Relaxed surfaces of CdBe3Se4 (Pmn21)

Miller indices refer to the conventional cell with roughly a = 7.6 Å, b = 6.6 Å, c = 6.3 Å. A slab's termination, or an adsorbate's site, needn't be the most stable one. Unless it was free, the lattice is the bulk crystal's, which may come from another functional.

A (100) slab (12 Be, 4 Cd and 16 Se atoms), relaxed in r2SCAN with the first 16 atoms held:
32
Lattice="6.2646 0 0 0 6.5742 0 0 0 27.9411" pbc="T T F"
Se 0.527 1.02 11.009
Cd 3.138 1.067 11.009
Se 4.053 5.186 11.009
Be 0.04 5.374 11.009
Se 0.924 4.27 12.723
Be 0.041 2.225 12.913
Be 3.173 4.349 12.923
Se 4.057 2.304 13.114
Be 3.172 1.2 14.828
Se 0.92 1.388 14.828
Cd 0.005 5.507 14.828
Se 3.66 5.554 14.828
Se 4.057 2.304 16.542
Be 0.041 2.225 16.742
Be 3.173 4.349 16.732
Se 0.924 4.27 16.932
Se 0.917 1.484 7.159
Se 3.538 5.479 7.185
Cd 6.044 5.806 7.507
Be 2.895 0.888 7.676
Se 4.054 2.309 8.834
Be 0.061 2.203 9.074
Be 3.153 4.363 9.076
Se 0.899 4.268 9.283
Se 0.552 1.021 18.62
Se 4.065 5.211 18.61
Be 0.086 5.323 18.723
Cd 3.19 1.123 18.77
Be 6.075 2.52 20.083
Be 3.031 3.964 20.076
Se 0.94 4.312 20.519
Se 4.1 2.317 20.917

A (110) slab (18 Be, 6 Cd and 24 Se atoms), relaxed in r2SCAN:
48
Lattice="6.2646 0 0 0 10.0773 0 0 0 28.941" pbc="T T F"
Se 4.091 9.071 7.173
Se 0.988 7.307 7.495
Be 6.094 9.051 7.881
Be 2.981 7.588 8.23
Se 4.109 3.216 8.432
Cd 3.261 0.795 8.89
Se 0.595 0.625 9.121
Be 6.011 2.653 9.176
Cd 0.045 6.485 9.774
Se 3.689 6.49 10.015
Be 3.24 4.201 10.209
Se 0.951 4.07 10.311
Be 0.052 10.041 11.269
Se 4.054 10 11.319
Be 3.189 7.979 11.669
Se 0.927 8.036 11.77
Se 4.076 3.372 12.15
Be 0.064 3.508 12.315
Se 0.944 1.486 12.634
Be 3.199 1.377 12.778
Se 4.079 7.403 13.612
Be 0.061 7.17 13.657
Se 0.549 4.949 13.994
Cd 3.16 4.993 13.992
Cd 0.028 0.691 14.949
Se 3.682 0.734 14.947
Se 0.947 8.357 15.329
Be 3.193 8.59 15.284
Be 0.067 4.307 16.163
Se 4.076 4.197 16.307
Be 3.196 2.176 16.626
Se 0.943 2.311 16.791
Se 4.059 7.725 17.171
Be 0.056 7.782 17.272
Se 0.922 5.761 17.622
Be 3.185 5.719 17.672
Se 4.083 1.613 18.63
Be 0.107 1.482 18.732
Se 0.557 9.271 18.926
Cd 3.177 9.275 19.167
Be 2.879 3.031 19.765
Se 3.727 5.058 19.82
Cd 0.129 4.888 20.051
Se 0.977 2.467 20.509
Be 6.113 8.173 20.711
Be 2.962 6.71 21.06
Se 4.121 8.453 21.446
Se 0.959 6.689 21.767

A (120) slab (24 Be, 8 Cd and 32 Se atoms), relaxed in r2SCAN:
64
Lattice="6.2646 0 0 0 16.6298 0 0 0 26.093" pbc="T T F"
Se 0.416 14.305 7.159
Se 4.127 0.405 7.426
Cd 2.877 14.803 7.607
Se 1.022 4.589 7.704
Se 4.139 6.347 7.899
Be 6.034 16.198 7.957
Be 3.017 4.625 8.478
Be 6.151 6.164 8.596
Se 0.92 10.978 8.855
Be 0.123 13.074 9.021
Se 4.069 13.04 9.176
Se 0.963 0.675 9.443
Be 3.257 0.865 9.414
Be 2.957 11.222 9.385
Cd 0.073 3.145 9.645
Se 3.716 3.077 9.899
Cd 3.194 7.401 10.088
Se 0.571 7.417 10.257
Be 0.098 9.702 10.48
Se 4.084 9.834 10.575
Se 0.96 14.132 10.861
Be 3.212 14.006 11.032
Se 4.095 16.094 11.013
Be 0.093 16.161 11.184
Be 3.2 3.996 11.93
Se 0.939 4.045 12.005
Be 0.067 6.135 12.11
Se 4.073 6.021 12.18
Se 0.956 10.261 12.479
Be 3.203 10.462 12.552
Cd 0.052 12.68 12.826
Se 3.704 12.706 12.873
Se 0.571 0.416 13.22
Cd 3.185 0.442 13.267
Be 0.07 2.66 13.541
Se 4.088 2.861 13.614
Se 0.94 7.101 13.913
Be 3.199 6.987 13.983
Se 4.071 9.077 14.088
Be 0.068 9.126 14.163
Be 3.225 13.591 14.909
Se 0.963 13.658 15.08
Be 0.08 15.746 15.061
Se 4.093 15.62 15.232
Se 0.951 3.288 15.518
Be 3.23 3.42 15.613
Se 3.703 5.706 15.836
Cd 0.062 5.721 16.005
Se 0.584 10.045 16.194
Cd 3.205 9.977 16.448
Be 6.089 1.9 16.708
Be 0.125 12.257 16.679
Se 4.095 12.447 16.65
Se 0.937 0.082 16.917
Be 3.255 0.048 17.072
Se 4.053 2.145 17.238
Be 3.019 6.958 17.497
Be 6.15 8.498 17.615
Be 2.902 13.554 18.136
Se 1.006 6.775 18.194
Se 4.154 8.533 18.389
Cd 6.01 14.949 18.486
Se 0.995 12.717 18.667
Se 3.548 15.447 18.934

A (210) slab (24 Be, 8 Cd and 32 Se atoms), relaxed in r2SCAN:
64
Lattice="6.2646 0 0 0 15.2056 0 0 0 25.6811" pbc="T T F"
Se 4.094 3.121 7.038
Se 4.029 13.965 7.142
Se 3.552 6.715 7.369
Se 4.037 10.431 7.38
Cd 6.038 6.678 7.729
Be 5.999 14.163 7.808
Be 5.99 2.81 7.897
Be 6.076 10.531 7.928
Se 0.951 12.377 8.076
Cd 3.259 0.975 8.26
Be 3.285 4.716 8.365
Be 3.281 12.281 8.361
Se 0.585 0.865 8.492
Se 0.964 4.511 8.494
Be 3.269 8.65 8.457
Se 0.954 8.809 8.629
Se 4.089 4.464 10.496
Se 4.094 8.759 10.541
Be 0.073 4.637 10.59
Cd 0.06 12.362 10.62
Be 0.06 0.966 10.739
Be 0.069 8.563 10.714
Se 3.701 12.388 10.653
Se 4.071 0.932 10.826
Se 0.963 2.839 11.538
Be 3.219 2.786 11.724
Se 0.572 6.563 11.7
Cd 3.186 6.606 11.686
Be 3.222 10.431 11.719
Be 3.218 14.311 11.759
Se 0.966 10.254 11.869
Se 0.96 14.464 11.886
Se 4.093 10.192 13.795
Se 4.098 14.402 13.812
Be 0.085 10.346 13.922
Cd 0.054 2.845 13.995
Se 3.704 2.889 13.981
Be 0.086 6.665 13.958
Be 0.09 14.226 13.962
Se 4.095 6.612 14.143
Se 0.939 8.519 14.855
Be 3.192 8.485 14.942
Be 3.201 0.888 14.967
Se 0.569 12.269 15.029
Se 0.962 0.692 15.14
Be 3.205 4.814 15.092
Cd 3.192 12.294 15.061
Se 0.957 4.987 15.185
Se 4.087 0.642 17.052
Be 0.137 0.801 17.224
Se 4.096 4.94 17.187
Se 3.718 8.587 17.189
Be 0.153 4.735 17.316
Be 0.149 12.376 17.32
Cd 0.127 8.477 17.421
Se 4.083 12.28 17.606
Be 2.858 6.642 17.784
Be 2.943 14.126 17.753
Be 2.867 10.494 17.873
Cd 2.905 2.773 17.952
Se 0.419 2.737 18.312
Se 0.905 14.226 18.301
Se 0.896 10.692 18.539
Se 0.962 6.33 18.643
